Relaxed structures: amorphous SiO2/HfO2 with an oxide layer of 75% Ta and 25% Nd

Each slab has the added oxide between SiO2 below and HfO2 above. Learned potentials melted, quenched and relaxed it. DFT then relaxed only its middle, for up to 12 steps.

A slab (Hf24Nd2O114Si24Ta6), relaxed in r2SCAN:
170
Lattice="10.5 0 0 0 10.5 0 0 0 30" pbc="T T F"
O 6.674 5.241 5.441
O 9.338 4.465 5.581
O 5.724 2.921 5.685
O 8.583 6.984 5.67
O 5.652 0.36 5.814
O 3.814 4.537 5.896
O 0.122 8.522 5.912
O 7.84 9.416 5.909
O 0.932 2.723 5.957
Si 5.435 4.437 6.14
Si 8.158 5.497 6.07
O 5.369 8.294 6.061
O 1.144 0.239 6.155
O 3.397 1.702 6.248
O 3.029 6.829 6.277
Si 9.041 8.372 6.327
Si 5.002 1.686 6.431
Si 0.051 3.935 6.535
Si 6.322 9.556 6.475
Si 1.845 1.586 6.658
O 1.177 5.092 6.757
O 2.973 9.179 6.802
Si 1.333 9.261 6.759
Si 2.759 5.348 6.859
Si 4.019 7.942 6.893
O 5.596 4.886 7.702
O 8.157 5.403 7.698
O 9.838 3.473 7.93
O 8.956 8.503 7.949
O 5.412 1.902 7.976
O 6.14 9.698 8.093
O 1.737 1.59 8.278
O 4.577 7.365 8.329
O 0.969 8.95 8.316
O 3.217 5.222 8.441
Si 8.679 4.283 8.748
Si 4.744 5.787 8.755
O 9.903 0.354 9.011
Si 9.995 9.21 8.961
O 7.448 3.324 9.206
Si 6.209 2.306 9.325
Si 0.769 1.162 9.524
Si 5.873 9.985 9.648
O 6.64 0.886 9.928
O 4.273 9.963 10.017
O 9.221 4.981 10.068
O 5.172 5.591 10.29
O 5.192 2.985 10.373
O 10.064 8.626 10.447
O 1.77 0.306 10.459
O 0.241 2.312 10.531
O 6.628 8.951 10.652
O 0.722 6.372 11.002
Si 2.97 9.884 10.997
O 2.267 8.421 11.1
Si 5.095 4.3 11.292
Si 9.99 5.411 11.4
Si 0.748 7.943 11.352
O 3.681 4.153 12.046
Si 0.354 2.635 12.126
O 0.116 4.221 12.246
Si 6.524 9.275 12.239
O 6.25 4.417 12.435
O 8.93 6.185 12.371
O 5.926 0.271 12.466
O 3.363 10.301 12.513
O 1.848 2.349 12.684
O 0.198 8.146 12.868
O 5.534 8.277 13.002
O 7.984 9.1 12.965
O 9.765 1.932 13.067
Si 3.145 3.14 13.203
Si 4.583 0.426 13.376
O 4.251 2.007 13.629
Ta 8.973 7.646 13.595
Ta 6.704 4.839 14.234
O 8.445 4.041 14.383
O 7.548 1.152 14.536
O 2.86 4.112 14.455
O 5.006 6.013 14.486
O 7.363 6.731 14.518
Ta 8.943 2.242 14.827
O 4.879 10.24 14.838
Hf 5.513 8.059 14.98
Ta 3.244 5.8 15.304
O 1.398 6.333 15.34
O 9.624 7.864 15.306
O 5.99 3.662 15.413
O 0.134 1.436 15.521
O 3.702 7.748 15.745
Nd 6.151 1.35 16.307
Ta 0.267 7.069 16.647
O 1.1 9.017 16.614
O 8.321 2.354 16.748
O 6.422 8.753 16.66
O 9.039 9.867 16.729
Ta 0.198 0.182 16.876
O 3.55 5.214 16.933
O 9.549 5.667 16.851
Nd 3.16 9.065 17.789
O 1.878 0.734 17.895
Hf 7.81 8.922 18.052
O 1.586 6.849 18.151
O 7.179 0.485 18.314
O 4.53 0.583 18.328
O 9.637 7.662 18.42
O 9.934 0.718 18.608
O 4.489 3.631 18.648
O 2.002 3.768 18.643
O 9.801 3.781 18.682
Hf 8.671 5.577 18.654
O 4.239 7.259 18.705
O 7.116 6.895 18.785
Hf 3.115 2.076 18.919
Hf 8.459 2.215 18.878
Hf 3.203 5.477 18.923
O 7.304 4.111 18.976
O 1.716 9.118 19.726
O 6.934 9.106 19.915
Hf 5.798 0.309 19.99
Hf 0.545 7.457 20.039
Hf 5.755 3.653 20.149
Hf 0.636 3.805 20.139
Hf 5.623 7.496 20.097
Hf 0.578 0.24 20.197
O 6.961 1.994 20.3
O 1.751 1.948 20.382
O 1.763 5.665 20.381
O 4.731 5.526 20.525
O 9.661 5.723 20.453
O 4.428 2.004 20.586
O 9.698 2.127 20.629
O 4.524 9.179 20.577
O 9.85 9.114 20.66
O 5.664 0.342 22.238
O 0.415 0.35 22.243
O 5.658 3.845 22.233
O 0.409 3.859 22.24
O 5.665 7.34 22.241
O 0.417 7.364 22.25
O 3.134 0.348 22.435
O 8.384 0.349 22.439
O 3.128 3.848 22.426
O 8.381 3.854 22.433
O 3.135 7.351 22.438
O 8.387 7.353 22.445
Hf 4.245 2.099 22.715
Hf 9.494 2.103 22.72
Hf 4.249 5.597 22.716
Hf 9.499 5.603 22.729
Hf 4.25 9.099 22.722
Hf 9.503 9.103 22.734
Hf 6.91 0.346 23.826
Hf 1.661 0.352 23.828
Hf 6.907 3.847 23.821
Hf 1.661 3.852 23.823
Hf 6.912 7.346 23.829
Hf 1.667 7.353 23.833
O 0.36 2.111 24.194
O 2.804 2.102 24.245
O 5.609 2.098 24.192
O 8.052 2.099 24.245
O 0.368 5.607 24.203
O 2.811 5.598 24.244
O 5.613 5.591 24.195
O 0.366 9.111 24.214
O 5.615 9.095 24.199
O 8.056 5.596 24.254
O 2.81 9.103 24.25
O 8.056 9.1 24.256

A slab (Hf24Nd2O114Si24Ta6), relaxed in r2SCAN:
170
Lattice="10.5 0 0 0 10.5 0 0 0 30" pbc="T T F"
O 9.456 5.36 5.411
O 6.75 5.894 5.432
O 4.896 7.964 5.406
O 4.37 0.25 5.707
O 0.571 7.324 5.707
O 1.628 4.806 5.793
O 2.514 9.02 5.808
O 4.18 5.397 5.864
Si 5.356 6.507 6.025
Si 0.357 5.767 6.146
Si 4.083 9.208 6.131
O 6.089 2.103 6.173
O 3.513 2.834 6.152
Si 8.049 5.33 6.237
O 0.042 10.028 6.161
Si 1.043 8.726 6.367
Si 4.574 1.642 6.525
Si 3.06 4.377 6.465
O 7.927 3.803 6.746
O 8.487 1.21 6.942
Si 7.349 2.369 7.154
Si 9.803 0.37 7.365
O 8.207 6.273 7.558
O 5.62 6.753 7.608
O 4.476 9.098 7.712
O 0.142 5.611 7.767
O 1.114 8.47 7.959
O 4.504 1.344 8.129
O 0.369 1.413 8.069
O 2.906 4.525 8.089
Si 4.758 7.742 8.545
O 9.441 9.755 8.493
O 6.78 2.412 8.69
Si 9.351 6.058 8.672
O 3.315 7.041 8.712
Si 0.017 8.71 9.117
Si 5.523 1.571 9.332
Si 3.122 5.543 9.352
Si 0.642 1.936 9.534
O 9.715 7.393 9.511
O 6.066 0.111 9.726
O 2.235 1.884 9.701
O 0.089 3.423 9.681
O 8.782 5.11 9.869
O 5.57 8.065 9.911
O 1.753 5.5 10.227
O 0.937 9.285 10.352
O 3.607 9.58 10.426
O 4.281 5.207 10.461
O 4.627 2.075 10.634
Si 5.227 9.509 10.56
O 10.379 1.102 10.692
Si 9.587 4.061 10.781
Si 3.055 2.002 11.084
Si 2.222 9.634 11.268
O 8.671 2.917 11.469
Si 1.653 4.831 11.7
O 8.169 0.302 11.814
O 2.488 3.37 11.807
O 2.401 0.687 11.922
Si 9.327 1.448 11.869
O 0.065 4.667 11.952
O 5.647 9.806 12.077
Hf 4.544 5.173 12.49
O 2.164 8.584 12.493
O 2.541 5.699 12.726
O 5.928 3.765 12.806
Si 6.956 10.396 12.8
O 4.709 7.081 12.986
O 10.021 1.571 13.312
O 4.067 2.072 13.544
O 6.669 1.289 13.638
Si 5.555 2.54 13.804
O 7.372 9.204 13.777
Ta 3.145 7.672 13.853
Nd 1.958 1.563 14.322
O 3.847 9.176 14.641
O 1.447 3.847 14.686
O 4.572 5.09 14.737
O 8.89 4.682 14.889
Nd 8.603 2.456 15.011
O 1.224 9.898 15.013
O 2.355 6.588 15.192
O 6.018 2.961 15.349
Si 7.584 9.055 15.368
O 8.238 7.588 15.601
O 8.692 10.212 15.705
O 10.492 1.591 16.1
Ta 1.713 4.923 16.096
O 3.438 1.167 16.227
Ta 8.704 5.879 16.235
O 6.265 9.343 16.214
Ta 0.029 10.081 16.347
Ta 5.22 4.53 16.364
O 0.145 6.102 16.459
Hf 4.338 9.777 16.515
O 6.87 5.382 16.555
O 3.298 3.884 16.831
O 3.682 8.037 17.059
O 0.587 3.765 17.215
O 10.48 8.456 17.202
O 8.489 2.906 17.332
O 0.851 0.314 18.011
Hf 3.712 2.06 18.013
O 5.537 3.2 17.954
Ta 10.477 2.22 18.063
O 5.585 0.735 18.163
O 4.863 5.65 18.155
O 8.955 5.814 18.259
O 8.875 0.741 18.428
O 1.937 5.712 18.405
O 3.42 10.335 18.392
Hf 7.196 1.964 18.536
Hf 0.199 7.011 18.576
Hf 3.59 7.147 18.769
O 1.827 2.395 18.912
O 1.833 8.22 19.394
O 9.438 8.241 19.604
O 4.962 8.291 19.646
O 10.031 3.223 19.663
Hf 1.855 10.174 19.742
Hf 5.39 4.604 19.85
O 3.782 3.359 19.856
O 7.159 3.351 19.942
Hf 1.955 4.324 19.947
Hf 5.134 10.152 19.907
Hf 8.732 4.778 20
Hf 8.922 9.998 20.03
O 7.043 0.442 20.334
O 0.112 5.744 20.398
O 0.094 0.456 20.494
O 3.554 5.782 20.467
O 7.008 5.817 20.471
O 3.512 0.619 20.568
O 1.805 4.636 22.103
O 5.312 4.637 22.105
O 8.806 4.633 22.106
O 1.805 9.886 22.102
O 5.315 9.886 22.104
O 8.806 9.884 22.107
O 1.804 1.909 22.295
O 5.307 1.911 22.297
O 8.804 1.909 22.303
O 1.807 7.16 22.295
O 5.309 7.161 22.298
O 8.807 7.159 22.3
Hf 0.054 0.794 22.589
Hf 3.557 0.797 22.586
Hf 7.056 0.793 22.592
Hf 0.056 6.045 22.588
Hf 3.557 6.047 22.587
Hf 7.058 6.044 22.59
Hf 1.806 3.38 23.684
Hf 5.307 3.38 23.687
Hf 8.806 3.38 23.69
Hf 1.808 8.63 23.685
Hf 5.31 8.63 23.687
Hf 8.809 8.629 23.689
O 0.057 2.232 24.114
O 3.555 2.233 24.11
O 7.054 2.23 24.117
O 0.055 4.672 24.061
O 3.555 4.673 24.056
O 7.056 4.67 24.064
O 0.06 7.482 24.113
O 3.558 7.483 24.112
O 7.058 7.479 24.116
O 0.057 9.922 24.062
O 3.558 9.923 24.055
O 7.057 9.92 24.065

A slab (Hf24Nd2O114Si24Ta6), relaxed in r2SCAN:
170
Lattice="10.5 0 0 0 10.5 0 0 0 30" pbc="T T F"
O 3.771 7.743 5.435
O 9.585 5.311 5.538
O 9.933 0.17 5.713
O 9.465 2.635 5.661
O 1.26 6.575 5.712
O 5.697 9.625 5.716
O 1.648 9.165 5.813
O 7.476 1.032 6.076
Si 2.315 7.725 6.131
O 9.752 8.157 6.092
O 6.062 6.858 6.206
Si 5.131 8.196 6.222
Si 10.224 6.617 6.277
Si 9.016 1.282 6.429
O 4.958 1.707 6.412
Si 0.182 9.459 6.429
Si 6.038 0.501 6.538
Si 9.757 3.975 6.467
O 5.662 4.224 6.78
O 0.708 3.971 7.184
Si 4.71 3.021 7.35
O 3.136 3.356 7.378
Si 5.891 5.716 7.38
O 8.655 4.036 7.655
O 2.402 7.455 7.741
O 9.818 6.382 7.848
O 4.741 8.423 7.793
O 9.345 1.273 8.05
O 0.458 9.829 8.005
O 6.136 0.165 8.098
Si 1.774 3.389 8.249
O 4.539 5.926 8.272
O 7.151 5.95 8.369
Si 8.667 5.42 8.489
Si 3.788 7.325 8.548
O 1.317 1.88 8.68
Si 0.189 0.711 8.839
O 5.104 2.772 8.895
O 1.942 4.295 9.57
O 8.035 9.377 9.559
Si 6.571 10.132 9.578
O 9.123 5.163 9.982
O 3.338 7.356 10.076
O 10.287 0.737 10.373
O 6.493 1.036 10.401
Si 5.437 2.257 10.394
O 5.688 9.103 10.554
Si 8.742 8.857 10.949
O 4.029 1.786 11.081
O 10.38 8.874 11.137
Nd 2.235 5.749 11.15
O 8.334 7.34 11.292
O 2.062 10.437 11.334
O 6.144 3.34 11.427
Si 9.138 5.907 11.411
Si 0.484 10.337 11.508
O 0.126 6.038 11.944
O 8.231 10.018 11.968
Si 3.267 0.746 12.06
Si 5.256 8.883 12.116
O 8.127 4.93 12.237
O 8.431 2.242 12.305
Si 7.424 3.507 12.419
O 4.572 7.397 12.429
O 4.26 10.086 12.551
O 10.386 0.477 12.894
Si 8.758 0.749 12.853
O 2.628 1.524 13.325
O 6.37 8.973 13.277
O 3.836 5.023 13.478
Si 4.589 6.478 13.76
O 7.063 3.647 14.059
O 8.036 0.66 14.299
O 6.107 6.197 14.277
O 1.176 4.839 14.381
O 1.842 9.718 14.65
O 8.741 5.631 14.719
Si 7.172 5.121 14.843
O 3.528 7.013 14.884
Ta 1.81 1.096 15.034
Hf 6.682 9.726 15.063
O 0.157 1.779 15.336
Ta 3.015 4.596 15.265
Ta 10.475 5.687 15.504
O 2.798 2.808 15.565
O 4.854 9.304 15.674
O 0.184 7.578 15.785
O 8.034 8.47 15.769
Hf 3.07 8.73 15.936
Nd 8.418 2.194 16.076
O 6.956 4.733 16.39
O 4.468 4.86 16.406
O 6.551 0.78 16.472
O 1.895 5.535 16.641
O 2.542 0.274 16.728
O 9.194 0.037 16.918
Ta 9.521 8.674 16.877
O 9.849 4.74 16.975
O 2.904 7.892 17.792
Ta 5.707 4.88 18.015
O 5.837 3.017 18.222
O 8.667 7.65 18.223
O 0.435 9.541 18.31
Hf 6.052 0.791 18.395
O 8.117 2.044 18.441
Ta 2.519 5.993 18.456
O 0.665 6.966 18.491
O 0.663 1.684 18.591
O 4.648 6.458 18.595
Hf 2.334 0.512 18.698
O 4.082 1.418 18.66
O 3.549 4.337 18.799
O 7.567 5.145 18.758
O 5.038 9.574 18.752
Hf 9.605 5.639 18.86
Hf 9.437 0.468 19.011
O 1.095 4.725 19.191
O 7.553 10.056 19.152
Hf 4.292 8.153 19.787
Hf 4.348 2.938 20.002
Hf 7.529 3.344 19.998
Hf 0.797 8.342 19.995
O 2.498 9.521 20.044
Hf 0.619 3.026 20.105
Hf 7.909 8.329 20.093
O 9.391 4.183 20.215
O 5.777 4.407 20.221
O 2.523 6.902 20.335
O 9.637 9.502 20.442
O 6.091 1.747 20.456
O 2.446 2.016 20.481
O 9.502 6.951 20.526
O 6.106 7.517 20.502
O 9.53 1.741 20.591
O 0.77 2.966 22.157
O 4.276 2.965 22.15
O 7.774 2.966 22.153
O 0.775 8.216 22.167
O 4.277 8.217 22.167
O 7.778 8.22 22.168
O 4.276 5.691 22.35
O 0.774 0.439 22.354
O 4.274 0.437 22.353
O 7.774 0.438 22.361
O 0.776 5.691 22.354
O 7.775 5.693 22.355
Hf 2.525 1.555 22.637
Hf 6.024 1.553 22.639
Hf 9.524 1.556 22.642
Hf 2.526 6.808 22.648
Hf 6.025 6.808 22.647
Hf 9.526 6.809 22.649
Hf 0.774 4.219 23.741
Hf 4.274 4.218 23.735
Hf 7.773 4.217 23.739
Hf 0.774 9.473 23.749
Hf 4.274 9.472 23.75
Hf 7.775 9.47 23.753
O 2.526 2.926 24.106
O 6.023 2.924 24.108
O 9.521 2.926 24.114
O 2.525 8.178 24.121
O 6.026 8.176 24.123
O 9.527 8.178 24.124
O 2.524 0.122 24.171
O 6.021 0.119 24.174
O 9.525 0.121 24.175
O 2.526 5.366 24.168
O 6.022 5.365 24.168
O 9.524 5.366 24.169

A slab (Hf24Nd2O114Si24Ta6), relaxed in r2SCAN:
170
Lattice="10.5 0 0 0 10.5 0 0 0 30" pbc="T T F"
O 0.125 0.099 5.325
O 0.422 7.996 5.383
O 2.744 9.601 5.532
O 8.546 9.056 5.629
O 8.246 1.367 5.75
Si 1.164 9.407 5.791
O 7.656 3.997 5.934
O 8.871 6.288 5.892
Si 9.131 0.048 6.032
Si 9.46 7.758 6.113
O 4.395 0.877 6.482
O 6.388 6.367 6.469
O 4.925 8.612 6.547
Si 7.792 2.586 6.739
Si 7.702 5.45 6.668
Si 3.871 9.848 6.717
O 3.899 6.18 7.189
Si 5.206 7.167 7.23
O 3.931 3.467 7.293
O 6.352 2.299 7.393
O 1.158 9.436 7.402
Si 4.771 2.083 7.525
O 9.624 7.905 7.748
O 9.299 10.493 7.661
O 8.867 2.793 7.95
Si 3.706 4.853 8.125
Si 10.282 9.322 8.209
O 7.91 5.144 8.274
O 3.472 9.816 8.305
O 2.251 5.004 8.824
O 5.641 7.363 8.795
O 4.45 1.598 9.038
Si 8.786 3.986 9.061
O 10.263 4.538 9.33
O 4.812 4.972 9.334
Si 3.966 0.155 9.576
O 10.422 9.312 9.809
Si 1.246 4.438 9.909
Si 5.168 6.408 10.053
O 1.654 2.902 10.183
O 5.241 9.865 10.193
O 8.064 10.319 10.312
O 2.638 0.385 10.476
O 8.15 3.743 10.556
O 3.798 6.858 10.87
Si 9.602 10.225 10.874
O 0.053 1.047 11.021
Si 1.617 1.527 11.02
Si 6.625 9.954 11.044
O 1.425 5.464 11.154
O 6.32 6.294 11.161
O 6.833 8.579 11.873
O 6.389 0.751 11.964
Si 8.35 4.06 12.147
Ta 2.669 6.29 12.328
O 9.522 9.586 12.35
O 2.224 1.898 12.464
O 9.924 3.817 12.545
Si 7.027 7.022 12.499
O 8.016 5.572 12.702
O 4.08 5.261 13.02
O 7.464 3.014 13.055
O 2.607 7.954 13.264
O 4.6 1.552 13.618
Ta 6.524 1.49 13.705
O 1.495 5.304 13.678
O 8.197 7.748 13.688
Si 8.732 9.303 13.731
O 6.005 6.769 13.81
Si 0.305 4.157 13.867
O 7.625 10.458 14.101
Ta 2.809 1.783 14.242
Si 4.938 5.664 14.351
O 2.28 10.426 14.409
O 1.101 2.86 14.474
Si 2.64 8.85 14.663
O 9.82 9.345 14.91
O 3.521 3.508 15.029
O 5.892 4.572 15.098
O 9.948 4.804 15.08
Nd 8.019 5.984 15.344
O 3.972 6.227 15.505
O 4.046 8.804 15.456
O 6.297 1.981 15.572
O 1.531 8.053 15.607
Nd 1.98 4.923 16.13
O 3.927 1.392 16.257
Ta 5.014 3.186 16.34
Ta 0.03 8.75 16.572
O 9.355 7.348 16.702
O 8.514 2.75 16.938
O 10.174 0.063 17.133
O 1.045 2.943 17.128
Hf 4.319 7.662 17.081
O 6.211 6.963 17.205
O 2.397 10.021 17.288
Si 3.844 0.255 17.406
Ta 10.038 1.939 17.55
O 3.525 3.673 17.661
O 6.115 3.815 17.717
O 2.758 6.454 17.666
O 5.184 9.855 17.759
O 0.597 8.405 18.592
O 3.477 1.07 18.845
Hf 7.589 3.09 18.871
O 8.535 1.091 18.962
Hf 2.199 3.096 19.043
O 8.018 8.579 18.983
O 9.719 3.134 19.105
O 8.189 5.059 19.114
Hf 7.131 6.74 19.069
O 3.221 8.441 19.055
O 0.914 1.412 19.189
O 1.223 4.839 19.262
Hf 1.757 10.055 19.306
Hf 6.961 10.321 19.346
Hf 1.747 6.786 19.39
O 6.101 1.742 19.614
O 5.393 6.897 19.873
O 10.496 6.691 20.525
Hf 9.835 4.669 20.598
Hf 9.375 8.416 20.62
O 5.477 9.925 20.62
Hf 4.414 1.278 20.675
Hf 9.799 1.53 20.7
Hf 4.294 8.258 20.711
O 0.167 10.036 20.657
O 3.21 2.888 20.767
O 8.21 3.111 21.008
O 7.969 6.918 21.031
O 2.933 10.196 21.022
O 2.777 6.872 21.068
O 8.097 10.173 21.064
O 0.409 3.122 21.244
O 4.048 1.413 22.709
O 9.3 1.414 22.72
O 4.048 4.92 22.714
O 9.3 4.917 22.721
O 4.048 8.413 22.711
O 9.301 8.411 22.721
O 1.521 1.413 22.907
O 6.773 1.414 22.91
O 1.519 4.917 22.901
O 6.774 4.915 22.911
O 1.518 8.41 22.907
O 6.772 8.415 22.913
Hf 2.638 3.166 23.189
Hf 7.89 3.164 23.201
Hf 2.639 6.664 23.193
Hf 7.89 6.666 23.204
Hf 2.636 10.162 23.191
Hf 7.888 10.164 23.203
Hf 0.056 1.412 24.302
Hf 5.299 1.413 24.295
Hf 0.056 4.913 24.302
Hf 5.302 4.914 24.298
Hf 0.054 8.411 24.305
Hf 5.298 8.414 24.299
O 1.203 3.166 24.718
O 4.006 3.165 24.663
O 6.447 3.164 24.722
O 9.26 3.164 24.675
O 1.202 6.659 24.725
O 4.004 6.673 24.672
O 6.446 6.662 24.726
O 9.258 6.67 24.681
O 1.204 10.161 24.724
O 4.005 10.165 24.664
O 6.447 10.165 24.727
O 9.261 10.165 24.674

A slab (Hf24Nd2O114Si24Ta6), relaxed in r2SCAN:
170
Lattice="10.5 0 0 0 10.5 0 0 0 30" pbc="T T F"
O 7.008 1.477 5.395
O 7.602 4.289 5.428
O 7.91 9.407 5.48
O 3.692 1.853 5.595
O 3.615 4.779 5.695
O 8.846 6.849 5.653
O 2.352 7.379 5.77
O 5.194 10.15 5.799
O 0.074 8.82 6.003
Si 6.789 10.482 6.039
O 2.514 9.981 6.097
Si 7.038 2.917 6.165
Si 9.007 8.393 6.206
Si 3.836 0.393 6.349
Si 3.943 3.288 6.349
Si 7.943 5.652 6.3
Si 2.973 6.073 6.518
Si 1.629 8.667 6.491
O 6.534 6.389 6.612
O 5.534 3.272 6.705
O 8.116 2.613 7.33
O 1.665 5.462 7.269
O 4.109 6.675 7.524
O 2.869 3.189 7.579
O 8.678 5.124 7.664
O 6.96 10.434 7.66
O 8.649 8.45 7.804
O 0.127 3.354 7.883
Si 5.672 6.67 7.943
O 3.984 0.674 7.954
Si 1.584 4.051 8.047
O 1.655 8.47 8.117
Si 9.042 3.619 8.178
O 6.181 8.06 8.639
Si 7.398 9.168 8.58
O 5.913 5.393 8.912
Si 3.624 0.811 9.468
O 1.701 4.43 9.627
Si 1.574 9.073 9.635
O 2.192 0.096 9.752
O 8.775 3.362 9.763
O 3.528 2.327 9.94
O 9.459 0.847 10.086
O 7.86 9.388 10.082
O 0.079 9.032 10.232
O 4.837 0.173 10.365
Si 5.657 5.54 10.525
O 4.663 6.805 10.71
O 2.583 8.386 10.713
Si 8.7 2.099 10.779
Si 9.271 9.865 10.761
O 7.1 1.744 10.986
O 4.903 4.226 11.061
Si 1.612 4.685 11.215
Si 3.892 3.043 11.342
O 6.986 5.747 11.379
Si 5.845 0.889 11.499
Si 3.377 7.226 11.582
O 0.102 4.828 11.719
O 2.361 6.017 11.675
O 2.479 3.498 11.958
O 4.68 1.887 12.207
O 9.438 2.244 12.201
O 9.004 9.873 12.328
O 6.023 10.202 12.519
Nd 3.319 10.181 12.644
Si 7.287 5.951 12.984
O 3.742 7.925 12.977
O 1.335 1.032 13.197
O 7.836 7.444 13.217
O 8.452 4.847 13.288
Si 10.079 4.903 13.28
Si 0.004 2.001 13.42
Hf 7.578 9.337 13.752
O 0.218 3.544 13.931
O 5.931 5.763 13.856
O 0.075 6.255 14
O 9.938 1.162 14.694
O 3.451 0.103 14.777
O 5.822 8.736 14.758
O 6.793 0.471 14.973
Hf 4.931 6.991 15.075
O 8.827 9.043 15.328
Hf 1.315 0.364 15.387
Hf 9.992 7.387 15.511
O 1.27 8.659 15.494
O 3.096 6.429 15.554
Ta 5.142 10.437 15.842
O 8.612 5.949 15.972
O 1.895 2.01 16.166
Nd 8.529 0.84 16.51
O 4.913 1.675 16.502
O 3.928 8.791 16.477
Ta 2.412 7.671 16.827
O 9.789 3.181 16.935
O 5.683 6.513 16.891
O 0.196 0.067 17.035
Ta 8.44 4.477 17.116
O 0.571 6.73 17.132
O 6.881 3.438 17.215
O 6.169 10.082 17.524
Hf 1.274 2.963 17.771
Hf 5.089 2.83 18.182
O 3.174 3.555 18.158
O 3.231 6.506 18.314
O 1.839 8.766 18.444
O 8.922 0.782 18.744
O 8.864 5.199 18.702
Ta 5.262 6.59 18.722
O 4.072 1.05 18.85
O 9.635 8.321 18.888
Hf 0.229 10.076 19.032
O 1.081 4.562 19.107
O 5.156 4.741 19.128
O 4.593 8.513 19.073
O 1.205 1.562 19.152
Hf 0.014 6.338 19.214
Ta 5.433 10.22 19.299
O 6.86 7.241 19.437
O 6.412 1.744 19.509
Hf 2.977 4.904 19.982
Hf 2.812 8.251 20.272
Hf 2.751 1.19 20.427
Ta 8.129 1.298 20.389
O 1.599 6.658 20.416
Hf 8.255 8.263 20.392
O 6.88 9.926 20.448
O 1.584 9.957 20.583
O 9.133 2.747 20.745
O 3.588 3.052 20.746
O 4.148 6.551 20.713
O 9.373 6.674 20.846
O 9.356 10.128 20.827
O 4.106 10.114 20.855
O 2.84 1.286 22.474
O 8.089 1.269 22.474
O 2.84 4.78 22.467
O 8.089 4.77 22.468
O 2.839 8.288 22.471
O 8.089 8.272 22.472
O 0.119 1.279 22.669
O 5.369 1.277 22.667
O 0.119 4.777 22.669
O 5.369 4.777 22.663
O 0.117 8.282 22.671
O 5.369 8.28 22.665
Hf 4.257 6.529 22.949
Hf 4.253 3.028 22.953
Hf 9.505 3.026 22.955
Hf 9.507 6.526 22.954
Hf 4.252 10.029 22.956
Hf 9.503 10.029 22.958
Hf 1.589 1.282 24.061
Hf 6.838 1.272 24.058
Hf 1.594 4.779 24.056
Hf 6.842 4.772 24.053
Hf 1.591 8.282 24.058
Hf 6.84 8.273 24.056
O 2.887 3.035 24.429
O 8.134 3.021 24.426
O 2.89 6.532 24.422
O 8.139 6.516 24.427
O 2.885 10.033 24.431
O 8.134 10.017 24.432
O 0.444 3.031 24.485
O 5.693 3.025 24.48
O 0.449 6.531 24.48
O 5.696 6.526 24.477
O 0.442 10.034 24.487
O 5.692 10.025 24.484
